Relaxed structures: amorphous SiO2/HfO2 with an oxide layer of 75% Lu and 25% Nd

Each slab has the added oxide between SiO2 below and HfO2 above. Learned potentials melted, quenched and relaxed it. DFT then relaxed only its middle, for up to 12 steps.

A slab (Hf24Lu6Nd2O108Si24), relaxed in r2SCAN:
164
Lattice="10.5 0 0 0 10.5 0 0 0 29" pbc="T T F"
O 4.233 2.712 5.141
O 6.726 3.791 5.071
O 1.91 1.123 5.53
O 9.252 4.657 5.567
O 4.84 5.424 5.735
Si 5.255 3.833 5.756
O 0.233 6.815 5.884
O 0.331 9.541 5.906
Si 3.357 1.663 6.057
Si 7.985 3.82 6.099
O 4.16 0.255 6.285
O 8.288 2.269 6.417
O 8.543 8.26 6.359
Si 10.364 5.351 6.522
Si 10.164 8.204 6.519
Si 1.011 0.326 6.632
O 1.026 4.237 6.665
O 6.202 9.382 6.759
O 4.175 7.852 6.891
Si 4.406 6.244 7.1
Si 4.647 9.438 7.138
O 10.489 1.35 7.337
O 2.946 2.609 7.338
O 5.408 3.419 7.353
Si 7.622 9.087 7.412
O 7.623 4.59 7.489
O 3.037 5.492 7.491
Si 8.918 1.454 7.655
Si 2.288 4.052 7.666
O 8.337 10.475 7.749
O 1.908 10.267 7.856
O 9.9 5.67 8.055
O 10.433 8.205 8.133
Si 6.268 4.406 8.342
O 5.475 5.844 8.309
O 4.267 9.809 8.679
O 7.386 8.302 8.798
O 8.599 2.178 9.053
Si 10.288 6.881 9.06
O 1.894 3.691 9.218
Si 2.788 10.207 9.199
O 6.558 3.719 9.76
O 1.1 6.677 9.97
O 2.521 0.956 10.127
O 2.499 8.923 10.184
Si 7.745 2.736 10.307
O 9.108 7.189 10.269
Si 7.696 8.1 10.314
Si 2.184 3.315 10.82
O 6.292 7.59 10.888
O 7.129 1.427 11.023
O 3.459 4.317 11.003
Si 1.963 7.63 10.987
O 8.126 9.388 11.229
O 8.622 3.65 11.308
O 0.718 3.819 11.37
O 3.119 6.771 11.684
Si 7.196 0.113 11.965
Lu 2.063 0.164 12.138
O 2.515 2.329 12.142
O 1.059 8.357 12.109
Si 9.914 3.978 12.25
Si 3.811 5.363 12.152
O 5.433 5.534 12.167
Si 6.13 6.984 12.384
O 5.797 10.119 12.49
Lu 9.638 7.618 12.634
O 9.868 5.472 12.888
O 7.647 6.803 12.878
O 0.312 0.707 13.08
O 8.091 0.477 13.255
O 5.168 7.646 13.511
O 9.659 3.04 13.591
O 3.463 4.925 13.677
O 3.314 0.242 13.818
Si 10.426 1.714 14.248
O 9.356 8.786 14.346
Nd 3.182 2.516 14.377
Lu 8.206 5.133 14.414
Lu 4.987 9.633 14.403
O 6.389 4.114 14.587
Si 8.512 10.12 14.561
Lu 5.023 5.893 15.015
O 1.138 2.221 15.168
O 9.371 0.857 15.319
O 7.119 9.696 15.338
O 7.072 6.611 15.452
O 4.814 1.256 16.142
O 9.196 4.666 16.143
O 4.919 8.035 16.223
Lu 6.195 2.894 16.258
O 4.472 4.331 16.431
Hf 6.929 8.073 16.681
O 7.822 2.673 17.649
Nd 9.594 1.071 17.798
O 8.305 9.414 17.822
O 8.274 6.732 17.916
Hf 9.574 4.747 17.987
O 3.236 9.76 18.032
O 0.258 3.071 18.084
O 0.347 6.379 18.141
O 3.179 6.397 18.092
O 5.766 6.45 18.107
O 0.466 9.643 18.106
O 5.806 9.653 18.082
Hf 4.519 0.837 18.153
O 5.319 2.836 18.325
Hf 4.447 4.796 18.389
Hf 4.298 8.074 18.433
Hf 9.701 8.082 18.582
O 2.825 1.412 19.139
O 2.849 4.379 19.509
O 8.135 4.56 19.476
Hf 6.991 2.765 19.555
Hf 1.754 6.3 19.626
Hf 1.793 9.909 19.555
O 8.15 1.05 19.669
Hf 1.47 2.865 19.674
Hf 7.092 6.356 19.676
Hf 7.109 9.812 19.675
O 2.875 8.113 19.889
O 5.619 0.951 20.007
O 0.467 1.058 20.081
O 0.402 4.667 20.145
O 5.677 4.69 20.086
O 5.648 8.061 20.089
O 8.255 8.1 20.061
O 0.446 8.057 20.155
O 1.582 2.84 21.758
O 6.831 2.843 21.757
O 1.579 6.331 21.759
O 6.83 6.333 21.759
O 1.577 9.831 21.755
O 6.827 9.836 21.753
O 9.551 9.835 21.945
O 4.304 2.833 21.957
O 9.553 2.834 21.951
O 4.302 6.331 21.958
O 9.552 6.333 21.955
O 4.299 9.829 21.951
Hf 0.165 1.084 22.237
Hf 5.413 1.081 22.239
Hf 0.168 4.584 22.241
Hf 5.418 4.583 22.245
Hf 0.164 8.083 22.238
Hf 5.413 8.081 22.241
Hf 2.829 2.83 23.345
Hf 8.08 2.833 23.341
Hf 2.828 6.328 23.346
Hf 8.079 6.333 23.344
Hf 2.827 9.827 23.342
Hf 8.079 9.833 23.337
O 1.531 1.085 23.711
O 6.782 1.087 23.71
O 1.535 4.583 23.719
O 6.785 4.586 23.72
O 1.531 8.08 23.714
O 6.783 8.088 23.712
O 3.972 1.075 23.764
O 9.224 1.081 23.762
O 3.977 4.579 23.771
O 9.227 4.582 23.765
O 3.972 8.081 23.769
O 9.224 8.086 23.763

A slab (Hf24Lu6Nd2O108Si24), relaxed in r2SCAN:
164
Lattice="10.5 0 0 0 10.5 0 0 0 30" pbc="T T F"
O 2.177 1.953 5.412
O 4.917 3.121 5.674
O 10.025 1.533 5.83
O 7.594 2.522 5.927
O 1.139 9.95 5.932
O 7.888 10.375 6.059
Si 1.027 1.058 6.191
Si 3.613 2.255 6.185
O 4.228 0.771 6.359
Si 8.544 1.323 6.475
Si 6.32 3.353 6.511
O 6.665 4.953 6.519
O 7.317 7.693 6.457
O 0.892 7.412 6.671
O 9.104 5.886 6.792
O 3.289 8.769 6.81
O 0.946 4.78 7.013
Si 1.653 8.799 6.979
Si 7.544 6.204 7.099
Si 7.343 9.203 7.059
Si 0.102 6.146 7.321
Si 4.272 9.977 7.329
O 3.107 3.1 7.485
O 5.803 9.532 7.451
O 1.308 1.248 7.796
O 6.145 2.661 7.99
Si 2.081 4.221 8.021
O 8.712 1.345 8.12
O 8.376 9.32 8.339
O 3.034 5.487 8.376
O 1.35 9.315 8.521
O 3.615 0.023 8.714
O 7.179 6.339 8.678
Si 2.012 0.276 8.908
O 10.498 6.438 8.9
Si 8.544 0.18 9.243
O 5.44 4.627 9.313
O 1.597 3.625 9.449
Si 5.507 3.045 9.466
Si 6.13 5.958 9.812
Si 3.348 6.137 9.814
O 4.797 6.966 9.808
O 4.011 2.613 9.96
O 2.29 7.31 10.134
O 7.222 0.218 10.234
O 9.797 0.312 10.211
Si 0.637 7.046 10.332
O 1.821 0.268 10.501
O 6.55 2.641 10.631
Si 2.73 3.459 10.643
O 0.174 8.516 10.84
O 3.303 4.979 10.927
Nd 4.509 9.222 11.048
Si 0.408 10.099 11.162
O 6.758 5.758 11.258
Si 6.687 1.23 11.445
O 0.399 5.943 11.43
O 5.223 0.72 11.89
O 2.143 2.794 11.934
O 5.96 8.061 12.178
Si 6.687 6.705 12.601
O 7.654 1.354 12.723
O 0.439 10.492 12.679
O 3.207 9.287 12.806
O 8.292 6.945 12.891
O 9.555 3.11 13.072
Lu 0.045 4.887 13.169
Nd 3.377 1.59 13.421
O 3.134 6.61 13.495
O 3.966 3.93 13.661
Si 8.554 2.154 13.845
O 6.039 5.922 13.851
Si 3.065 8.181 13.971
Si 3.11 5.152 14.298
Si 8.777 7.273 14.395
O 1.581 4.753 14.578
O 9.434 8.702 14.709
O 1.695 8.471 14.805
Lu 0.398 10.281 14.761
Lu 5.809 4.005 14.877
O 9.691 6.013 14.869
O 9.237 1.159 14.971
O 5.106 1.827 15.014
O 7.683 2.977 14.958
O 1.946 1.337 15.249
O 4.154 8.421 15.161
O 7.519 7.565 15.387
O 3.918 5.376 15.738
Lu 5.576 7.077 15.999
O 6.554 5.204 16.498
Hf 8.53 8.772 16.731
Lu 2.55 8.469 16.771
Hf 5.17 1.38 16.899
Hf 8.59 1.971 16.869
Lu 10.436 5.417 16.913
O 0.004 9.477 16.907
O 7.359 0.183 16.998
Hf 1.967 2.068 17.129
O 3.522 0.103 17.195
O 3.907 2.885 17.349
O 0.021 1.466 17.384
O 1.583 3.99 17.415
O 6.661 2.607 17.54
O 8.965 3.899 17.479
O 1.646 6.623 17.611
O 9.087 6.994 17.662
O 4.136 7.099 17.68
Hf 3.377 5.077 17.811
O 6.471 8.257 17.775
Hf 7.06 4.462 18.188
O 1.848 9.174 18.727
O 8.817 9.315 18.724
O 5.199 5.047 18.787
Hf 0.085 10.367 18.854
O 5.299 0.767 19.037
O 1.899 1.279 19.139
O 8.657 1.274 19.133
Hf 7.091 10.254 19.166
Hf 3.481 10.314 19.251
Hf 5.449 7.224 19.38
Hf 1.571 7.21 19.629
Hf 8.828 7.429 19.686
O 3.018 5.65 19.779
O 7.332 5.842 19.755
O 10.499 5.864 19.789
O 4.015 8.529 19.901
O 0.027 8.443 20.141
O 6.984 8.469 20.199
O 7.028 3.229 20.551
O 0.038 3.16 20.712
O 3.564 3.151 20.724
O 0.038 0.633 20.924
O 3.565 0.734 21.033
O 7.008 0.718 21.006
Hf 8.809 2.141 21.1
Hf 1.774 2.196 21.172
Hf 5.301 2.216 21.217
O 1.773 6.599 21.566
O 5.275 6.598 21.561
O 8.787 6.594 21.565
Hf 0.045 5.061 21.765
Hf 3.545 5.064 21.763
Hf 7.05 5.062 21.763
O 1.778 9.169 22.243
O 5.284 9.17 22.231
O 8.778 9.165 22.246
O 1.794 4.075 22.262
O 5.295 4.078 22.26
O 8.794 4.071 22.27
Hf 0.024 10.267 22.79
Hf 3.525 10.27 22.78
Hf 7.026 10.269 22.792
O 1.784 1.105 22.945
O 5.282 1.105 22.947
O 8.785 1.101 22.963
Hf 1.781 7.501 23.372
Hf 5.282 7.506 23.366
Hf 8.784 7.497 23.373
O 0.035 6.247 23.51
O 3.534 6.25 23.504
O 7.035 6.253 23.501
O 0.03 8.687 24.092
O 3.537 8.692 24.083
O 7.024 8.69 24.092

A slab (Hf24Lu6Nd2O108Si24), relaxed in r2SCAN:
164
Lattice="10.5 0 0 0 10.5 0 0 0 29" pbc="T T F"
O 7.251 0.693 5.245
O 4.544 0.043 5.329
O 0.292 7.362 5.276
O 1.915 9.595 5.401
O 9.718 9.804 5.361
O 3.735 7.748 5.47
O 5.562 2.706 5.719
O 0.119 4.393 5.693
Si 0.486 8.895 5.845
Si 5.759 1.071 5.882
Si 3.477 9.357 5.851
Si 8.717 0.44 5.977
O 9.642 1.796 5.975
O 4.323 5.068 5.975
Si 0.344 5.976 6.172
Si 3.5 6.407 6.432
Si 5.507 4.121 6.591
O 1.92 6.02 6.65
Si 10.071 3.192 6.688
O 6.832 5.11 6.722
O 9.479 6.137 7.102
O 8.28 10.356 7.448
O 5.866 0.78 7.478
O 8.721 3.647 7.452
O 0.529 8.757 7.479
O 3.595 9.379 7.479
Si 8.234 5.179 7.589
O 0.654 3.058 7.904
O 4.152 6.838 7.859
O 6.113 8.684 7.865
O 5.189 3.599 8.099
Si 6.819 10.139 8.132
Si 4.563 8.34 8.283
O 0.574 0.648 8.475
O 7.89 6.087 8.875
Si 0.458 9.596 8.851
Si 0.559 2.186 9.259
O 9.796 8.384 9.53
O 6.973 0.08 9.693
Si 5.135 3.716 9.66
Si 8.803 7.067 9.851
O 4.814 8.289 9.912
O 1.662 9.285 9.918
O 9.898 3.007 10.105
O 6.698 3.474 10.063
O 1.802 2.063 10.234
O 4.315 2.479 10.278
O 4.666 5.131 10.317
O 7.602 7.901 10.56
O 9.51 5.798 10.702
Si 6.038 8.096 11.015
Si 2.996 2.518 11.241
Si 7.156 0.155 11.317
Si 9.634 4.192 11.256
Si 1.794 8.905 11.487
Si 6.836 3.217 11.632
O 2.869 3.966 11.842
Si 4.912 5.445 11.92
O 5.866 6.77 11.896
O 6.144 9.484 11.883
O 8.628 10.47 11.87
O 6.666 1.628 12.006
O 1.063 7.566 11.974
O 8.294 3.689 12.076
O 3.268 9.2 12.135
O 3.185 1.391 12.387
O 0.207 4.2 12.396
O 1.125 10.149 12.434
O 5.768 4.13 12.467
Lu 1.718 5.552 12.643
Si 2.685 0.005 13.018
O 3.832 6.039 12.964
Nd 9.616 8.882 13.161
O 7.99 7.554 14.158
Nd 7.608 1.835 14.496
O 2.839 10.399 14.574
O 1.763 5.898 14.714
O 8.564 10.259 14.745
O 5.863 0.072 14.838
Lu 3.898 6.569 15.059
Hf 7.008 9.007 15.187
O 7.97 3.899 15.317
O 5.068 4.82 15.367
O 0.023 8.678 15.409
Lu 7.47 5.898 15.509
O 9.66 1.937 15.822
O 5.737 7.504 15.78
Lu 4.215 0.478 16.025
O 3.365 2.612 15.964
Hf 0.707 6.96 16.011
O 9.654 5.669 16.084
O 5.928 2.38 16.17
Si 4.716 3.49 16.178
O 2.616 7.823 16.252
Lu 9.798 10.42 16.602
Hf 9.502 3.688 16.68
O 7.568 8.947 17.071
O 1.149 0.793 17.664
O 7.36 6.194 17.67
O 4.458 9.18 17.734
O 7.802 1.012 17.843
O 4.683 3.842 17.787
O 0.65 3.901 17.965
O 4.428 6.506 17.991
O 1.095 6.749 18.009
Hf 6.134 7.801 18.032
O 4.494 1.281 18.084
Lu 2.483 2.519 18.091
O 8.18 3.65 18.199
Hf 2.888 7.775 18.227
Hf 6.381 2.436 18.339
O 9.782 9.49 18.7
Hf 1.037 5.295 19.425
Hf 7.781 5.257 19.431
Hf 8.069 10.384 19.428
Hf 0.877 0.043 19.492
Hf 4.463 5.087 19.494
O 6.311 9.223 19.503
O 2.563 9.282 19.493
Hf 4.45 10.388 19.482
O 2.723 4.062 19.553
O 6.187 3.946 19.754
O 2.637 1.265 19.947
O 9.646 5.963 19.89
O 6.183 6.544 19.917
O 6.229 1.217 19.965
O 9.687 1.154 20.034
O 2.736 6.522 19.959
O 0.941 0.031 21.606
O 4.438 0.027 21.608
O 7.937 0.03 21.605
O 0.94 5.28 21.609
O 4.439 5.278 21.607
O 7.937 5.28 21.61
O 0.94 2.557 21.802
O 4.439 2.554 21.802
O 7.938 2.556 21.801
O 0.938 7.805 21.8
O 4.439 7.802 21.802
O 7.938 7.805 21.801
Hf 2.688 1.44 22.093
Hf 6.188 1.44 22.092
Hf 9.689 1.442 22.089
Hf 2.687 6.689 22.09
Hf 6.188 6.689 22.093
Hf 9.688 6.691 22.093
Hf 0.94 4.025 23.193
Hf 4.439 4.024 23.191
Hf 7.939 4.025 23.192
Hf 0.94 9.275 23.189
Hf 4.439 9.273 23.191
Hf 7.939 9.276 23.189
O 2.688 0.066 23.565
O 6.189 0.066 23.564
O 9.688 0.069 23.558
O 2.689 2.875 23.619
O 6.189 2.875 23.618
O 9.689 2.877 23.617
O 2.689 5.316 23.564
O 6.186 5.316 23.565
O 9.688 5.319 23.566
O 2.688 8.125 23.615
O 6.189 8.125 23.618
O 9.689 8.128 23.617

A slab (Hf24Lu6Nd2O108Si24), relaxed in r2SCAN:
164
Lattice="10.5 0 0 0 10.5 0 0 0 29" pbc="T T F"
O 6.674 5.241 5.17
O 9.338 4.465 5.311
O 5.724 2.921 5.415
O 8.583 6.984 5.4
O 5.652 0.36 5.544
O 3.814 4.537 5.625
O 0.122 8.522 5.642
O 7.84 9.416 5.638
O 0.932 2.723 5.687
Si 8.158 5.497 5.8
O 5.369 8.294 5.79
O 1.144 0.239 5.885
Si 5.435 4.437 5.869
O 3.397 1.702 5.978
O 3.029 6.829 6.006
Si 9.041 8.372 6.056
Si 5.002 1.686 6.16
Si 6.322 9.556 6.204
Si 0.051 3.935 6.265
Si 1.845 1.586 6.387
O 1.177 5.092 6.487
O 2.973 9.179 6.532
Si 1.333 9.261 6.489
Si 2.759 5.348 6.588
Si 4.019 7.942 6.622
O 5.596 4.886 7.431
O 8.157 5.403 7.427
O 5.412 1.902 7.706
O 9.838 3.473 7.659
O 8.956 8.503 7.678
O 6.14 9.698 7.822
O 1.737 1.59 8.007
O 0.969 8.95 8.045
O 4.577 7.365 8.059
O 3.217 5.222 8.171
Si 8.679 4.283 8.478
Si 4.744 5.787 8.484
O 9.903 0.354 8.74
Si 9.995 9.21 8.69
O 7.448 3.324 8.936
Si 6.215 2.277 9.069
Si 0.694 1.256 9.248
Si 6.139 9.787 9.459
O 6.565 0.86 9.763
O 9.323 4.674 9.901
O 5.266 5.785 9.992
O 5.333 3.196 10.098
O 10.143 8.456 10.061
O 7.126 8.712 10.1
O 0.135 2.464 10.199
O 4.656 9.525 10.191
O 1.626 0.386 10.265
Si 9.801 3.58 11.045
Si 5.466 4.518 11.022
O 3.578 1.678 11.542
O 8.746 6.804 11.487
Si 9.883 7.933 11.536
Lu 6.61 7.33 11.602
Si 2.337 0.645 11.675
Si 4.372 9.018 11.742
O 8.429 3.019 11.836
O 6.649 5.111 11.916
O 4.154 4.261 12.01
O 4.177 7.414 11.958
O 0.019 4.387 12.239
O 0.74 7.407 12.31
O 2.96 9.726 12.252
O 9.484 9.225 12.444
O 5.774 9.305 12.533
Si 4.307 2.679 12.573
O 5.896 2.418 12.705
O 1.298 1.102 12.815
Si 7.494 2.556 13.136
Lu 8.633 5.372 13.094
Nd 2.534 6.054 13.123
Lu 7.666 9.667 13.577
O 7.995 1.185 13.736
O 7.558 7.378 13.685
Lu 0.798 9.09 13.773
O 3.549 2.697 13.978
O 7.536 3.774 14.23
Hf 1.607 2.308 14.479
O 1.265 4.375 14.795
O 3.815 5.546 14.978
O 1.874 7.604 14.989
O 9.515 9.309 15.064
O 1.365 0.138 15.224
O 9.261 5.803 15.17
O 10.143 2.287 15.393
Nd 5.552 4.306 15.68
Hf 7.895 7.384 15.72
O 6.99 9.401 15.749
O 4.475 10.22 15.783
Hf 10.156 4.257 16.002
Hf 10.04 0.352 16.147
O 6.471 6.247 16.142
O 2.189 2.289 16.306
Lu 2.519 6.119 16.45
Si 5.905 10.397 16.475
O 6.382 1.504 16.559
Lu 2.713 9.704 16.714
O 9.003 7.606 17.419
O 8.957 3.739 17.605
O 3.393 7.726 17.601
O 8.824 0.867 17.721
O 3.748 4.187 17.714
O 0.859 4.691 17.688
O 0.645 10.325 17.816
O 6.386 4.13 17.934
O 3.259 0.809 18.102
Hf 7.444 2.386 18.06
Hf 2.434 2.672 18.123
O 5.777 10.008 18.1
O 6.517 7.382 18.995
O 0.783 2.385 19.236
Hf 8.423 7.608 19.207
Hf 4.615 7.669 19.213
Hf 10.051 0.621 19.312
Hf 4.99 4.082 19.331
Hf 10.048 4.081 19.266
Hf 4.735 0.628 19.392
O 6.112 2.153 19.497
O 8.845 2.413 19.826
O 9.053 5.787 19.837
O 4.026 5.859 19.836
O 3.674 2.541 19.86
O 3.837 9.369 19.935
O 8.975 9.459 19.868
O 4.975 0.629 21.512
O 10.226 0.638 21.517
O 4.969 4.133 21.507
O 10.22 4.147 21.514
O 4.976 7.628 21.515
O 10.228 7.652 21.524
O 2.446 0.636 21.709
O 7.696 0.637 21.713
O 2.44 4.136 21.7
O 7.692 4.142 21.707
O 2.446 7.638 21.712
O 7.698 7.641 21.719
Hf 3.556 2.387 21.989
Hf 8.806 2.391 21.994
Hf 3.56 5.885 21.99
Hf 8.81 5.891 22.003
Hf 3.561 9.386 21.996
Hf 8.814 9.391 22.008
Hf 0.972 0.64 23.102
Hf 6.222 0.634 23.1
Hf 0.972 4.139 23.097
Hf 6.218 4.135 23.095
Hf 0.978 7.641 23.107
Hf 6.223 7.633 23.104
O 2.116 2.39 23.519
O 4.921 2.386 23.466
O 7.363 2.387 23.519
O 10.172 2.398 23.468
O 2.122 5.885 23.518
O 4.925 5.878 23.469
O 7.368 5.884 23.528
O 10.179 5.895 23.477
O 2.121 9.391 23.524
O 4.926 9.382 23.473
O 7.368 9.387 23.53
O 10.178 9.399 23.488

A slab (Hf24Lu6Nd2O108Si24), relaxed in r2SCAN:
164
Lattice="10.5 0 0 0 10.5 0 0 0 29" pbc="T T F"
O 9.456 5.36 5.18
O 6.75 5.894 5.202
O 4.896 7.964 5.176
O 4.37 0.25 5.477
O 0.571 7.324 5.477
O 1.628 4.806 5.563
O 4.18 5.397 5.634
O 2.514 9.02 5.578
Si 5.356 6.507 5.795
O 6.089 2.103 5.943
O 3.513 2.834 5.921
Si 0.357 5.767 5.916
Si 4.083 9.208 5.901
O 0.042 10.028 5.931
Si 8.049 5.33 6.007
Si 1.043 8.726 6.137
Si 3.06 4.377 6.235
Si 4.574 1.642 6.295
O 7.927 3.803 6.515
O 8.487 1.21 6.712
Si 7.349 2.369 6.924
Si 9.803 0.37 7.134
O 8.207 6.273 7.327
O 5.62 6.753 7.378
O 0.142 5.611 7.536
O 4.476 9.098 7.481
O 1.114 8.47 7.729
O 0.369 1.413 7.839
O 4.504 1.344 7.899
O 2.906 4.525 7.858
Si 4.758 7.742 8.315
O 9.441 9.755 8.263
Si 9.351 6.058 8.441
O 6.78 2.412 8.46
O 3.315 7.041 8.482
Si 0.017 8.71 8.887
Si 2.902 5.606 9.046
Si 5.583 1.528 9.124
O 9.623 7.404 9.233
Si 0.371 1.872 9.43
O 8.87 4.909 9.446
O 6.106 0.106 9.665
O 1.328 3.16 9.657
O 5.531 8.062 9.679
O 9.342 2.333 9.812
O 1.464 5.688 9.864
O 3.927 5.094 10.176
O 0.765 8.981 10.249
O 5.162 2.423 10.412
Si 8.854 3.715 10.492
O 0.888 0.917 10.634
Si 1.209 4.352 10.73
Si 5.814 9.342 10.664
O 7.472 3.61 11.277
Si 0.541 10.038 11.441
O 10.211 4.14 11.482
O 7.18 8.999 11.505
Si 5.945 3.058 11.689
O 4.61 9.597 11.655
Si 3.783 5.19 11.809
O 9.481 10.23 11.911
O 2.228 4.386 12.018
O 5.047 4.278 12.282
O 3.707 6.677 12.311
Si 8.382 9.19 12.544
O 1.38 9.436 12.661
O 6.204 2.011 12.868
O 9.129 7.888 13.099
Lu 3.508 8.641 13.115
Lu 0.415 3.675 13.642
O 1.386 1.957 13.961
O 7.872 9.915 13.983
Lu 0.219 8.505 14.426
O 3.64 5.112 14.546
O 3.001 10.287 14.517
Nd 7.434 1.771 14.591
O 9.005 3.49 14.553
O 2.073 7.446 14.561
O 5.228 8.697 14.861
Si 1.755 0.759 14.954
O 0.901 5.168 15.01
Si 2.331 5.942 15.113
O 0.444 10.389 15.302
Hf 7.059 8.845 15.527
O 6.512 6.632 15.883
Nd 8.569 5.25 15.986
Hf 4.983 5.313 16.049
O 9.266 7.675 16.004
O 6.353 0.284 16.063
O 6.115 3.656 16.203
Lu 4.306 10.172 16.162
O 2.556 1.399 16.288
O 2.992 6.101 16.605
O 7.557 8.905 17.657
O 8.652 3.865 17.817
O 4.474 8.63 17.883
O 4.961 5.929 18.029
O 0.54 6.2 18.031
Hf 9.663 7.715 18.019
O 0.939 8.742 17.956
O 4.374 0.801 18.069
Lu 6.076 2.232 18.058
O 0.732 0.93 18.212
O 8.042 1.237 18.174
Hf 2.559 1.979 18.195
O 7.975 6.368 18.176
Lu 2.566 7.389 18.256
Hf 6.227 7.517 18.446
O 1.136 3.427 18.489
O 3.986 3.399 18.473
Hf 9.758 2.312 18.652
O 6.372 3.745 19.551
Hf 8.043 4.911 19.622
Hf 0.744 5.027 19.642
O 9.49 9.031 19.575
Hf 0.875 10.006 19.612
Hf 7.82 10.265 19.573
Hf 4.649 4.827 19.672
Hf 4.403 10.028 19.664
O 2.685 5.874 19.93
O 2.676 8.946 19.861
O 6.176 8.932 19.877
O 2.653 1.01 20.046
O 6.115 0.962 20.061
O 9.648 3.695 20.123
O 6.212 6.254 20.143
O 9.646 6.281 20.14
O 9.612 0.96 20.182
O 0.907 5.06 21.762
O 4.414 5.061 21.764
O 7.908 5.057 21.766
O 0.907 10.309 21.762
O 4.417 10.309 21.763
O 7.908 10.308 21.766
O 0.906 2.333 21.955
O 4.409 2.335 21.957
O 7.906 2.333 21.962
O 0.909 7.584 21.954
O 4.411 7.584 21.958
O 7.909 7.583 21.96
Hf 2.659 1.22 22.246
Hf 9.656 1.218 22.249
Hf 2.66 6.47 22.246
Hf 6.16 6.468 22.25
Hf 9.658 6.469 22.248
Hf 6.158 1.217 22.251
Hf 0.908 3.804 23.344
Hf 4.409 3.804 23.346
Hf 7.908 3.804 23.349
Hf 0.91 9.054 23.345
Hf 4.412 9.054 23.347
Hf 7.911 9.053 23.349
O 2.658 5.096 23.716
O 6.158 5.094 23.723
O 9.657 5.096 23.72
O 2.66 10.347 23.715
O 6.159 10.344 23.725
O 9.659 10.346 23.721
O 2.657 2.656 23.77
O 6.156 2.654 23.776
O 9.659 2.656 23.773
O 2.66 7.906 23.771
O 6.16 7.903 23.776
O 9.662 7.906 23.772

A slab (Hf24Lu6Nd2O108Si24), relaxed in r2SCAN:
164
Lattice="10.5 0 0 0 10.5 0 0 0 29" pbc="T T F"
O 3.771 7.743 5.205
O 9.585 5.311 5.308
O 9.465 2.635 5.431
O 9.933 0.17 5.483
O 1.26 6.575 5.482
O 5.697 9.625 5.485
O 1.648 9.165 5.582
O 7.476 1.032 5.846
Si 2.315 7.725 5.901
O 9.752 8.157 5.861
Si 10.224 6.617 6.046
O 6.062 6.858 5.976
Si 5.131 8.196 5.992
Si 9.016 1.282 6.199
O 4.958 1.707 6.182
Si 9.757 3.975 6.236
Si 0.182 9.459 6.199
Si 6.038 0.501 6.308
O 5.662 4.224 6.55
O 0.708 3.971 6.953
Si 4.71 3.021 7.12
O 3.136 3.356 7.148
Si 5.891 5.716 7.15
O 8.655 4.036 7.425
O 2.402 7.455 7.511
O 9.818 6.382 7.618
O 4.741 8.423 7.562
O 9.345 1.273 7.82
O 0.458 9.829 7.774
O 6.136 0.165 7.868
Si 1.774 3.389 8.019
O 4.539 5.926 8.041
O 7.151 5.95 8.139
Si 8.667 5.42 8.259
Si 3.788 7.325 8.318
O 1.317 1.88 8.449
Si 0.189 0.711 8.608
O 5.104 2.772 8.664
O 2.161 4.305 9.282
Si 6.636 10.419 9.416
O 8.077 9.673 9.698
O 8.714 5.475 9.876
O 3.628 7.669 9.858
O 10.342 0.372 10.153
O 6.625 1.358 10.201
Si 5.383 2.462 10.193
O 5.583 9.46 10.241
O 4.048 1.662 10.672
O 0.04 3.956 10.661
Si 1.494 4.686 10.69
O 1.333 6.297 10.732
Si 4.296 8.696 10.893
Si 9.278 9.818 10.857
O 5.619 3.77 11.033
Si 9.329 4.854 11.238
O 10.14 8.471 11.239
O 3.209 9.803 11.385
Si 3.73 0.748 11.94
Si 0.507 7.193 11.879
O 2.219 4.025 11.989
O 8.228 4.004 12.032
O 4.846 7.841 12.144
Nd 6.234 5.53 12.187
O 9.835 6.055 12.212
O 8.519 10.462 12.162
O 4.975 0.499 12.937
O 2.634 1.52 12.87
Lu 8.684 2.093 12.928
O 0.176 2.468 12.947
Si 1.698 2.874 13.042
O 1.599 7.511 13.006
O 7.333 7.474 13.178
Lu 6.497 9.443 13.17
O 4.769 5.627 13.87
Lu 3.537 7.404 13.982
O 5.732 2.864 14.372
O 2.112 3.371 14.539
O 7.497 5.284 14.556
Si 7.933 6.872 14.554
O 5.044 8.808 14.689
O 9.48 7.229 14.755
O 8.498 2.516 14.939
O 7.496 10.039 15.009
Nd 4.016 1.443 15.058
O 2.244 10.061 15.332
Hf 5.514 4.44 15.358
O 7.267 7.494 15.949
Lu 9.184 8.984 15.905
Lu 8.872 4.292 16
O 3.273 6.246 15.981
Hf 2.255 4.457 16.229
O 4.051 3.508 16.405
O 0.353 5.196 16.35
O 9.885 0.419 16.489
O 5.587 0.689 16.53
Lu 7.702 1.258 16.458
Hf 5.91 9.175 16.45
Si 2.387 9.5 16.784
O 6.752 4.347 17.015
O 3.877 8.979 17.091
O 1.608 8.138 17.49
O 1.548 2.892 17.559
O 9.075 2.672 17.683
O 9.419 7.91 17.702
O 5.622 7.663 17.813
O 7.666 9.841 17.751
O 8.821 5.433 17.947
Hf 3.719 6.998 17.945
O 2.02 0.076 17.997
Hf 0.236 1.332 17.971
Hf 0.174 6.332 18.064
O 2.218 5.441 18.257
Hf 6.908 6.225 18.266
O 4.918 5.432 18.613
Hf 8.732 8.984 19.229
O 10.353 10.306 19.333
Hf 5.503 3.641 19.38
Hf 1.786 3.776 19.392
Hf 8.809 3.828 19.377
Hf 1.585 9.094 19.472
O 0.088 4.961 19.565
O 7.102 2.434 19.731
O 3.207 7.831 19.71
O 0.164 2.457 19.806
O 3.628 2.873 19.763
O 7.105 4.91 19.781
O 7.421 7.576 19.755
O 0.171 7.717 19.821
O 1.846 3.685 21.47
O 5.351 3.684 21.464
O 8.85 3.686 21.467
O 1.851 8.936 21.48
O 5.353 8.937 21.48
O 8.854 8.939 21.481
O 1.85 1.159 21.667
O 5.351 1.157 21.666
O 8.851 1.158 21.674
O 1.852 6.41 21.668
O 5.352 6.411 21.663
O 8.851 6.413 21.668
Hf 0.1 2.276 21.956
Hf 3.6 2.275 21.95
Hf 7.1 2.273 21.952
Hf 0.102 7.529 21.962
Hf 3.602 7.527 21.961
Hf 7.101 7.528 21.96
Hf 5.351 4.938 23.048
Hf 1.85 4.939 23.054
Hf 8.849 4.937 23.052
Hf 1.85 10.192 23.063
Hf 5.35 10.192 23.063
Hf 8.851 10.19 23.067
O 0.097 3.646 23.427
O 3.602 3.646 23.419
O 7.099 3.644 23.421
O 0.103 8.898 23.437
O 3.6 8.898 23.434
O 7.102 8.896 23.436
O 0.101 0.841 23.488
O 3.6 0.842 23.484
O 7.097 0.839 23.488
O 0.1 6.086 23.482
O 3.602 6.086 23.482
O 7.098 6.085 23.481
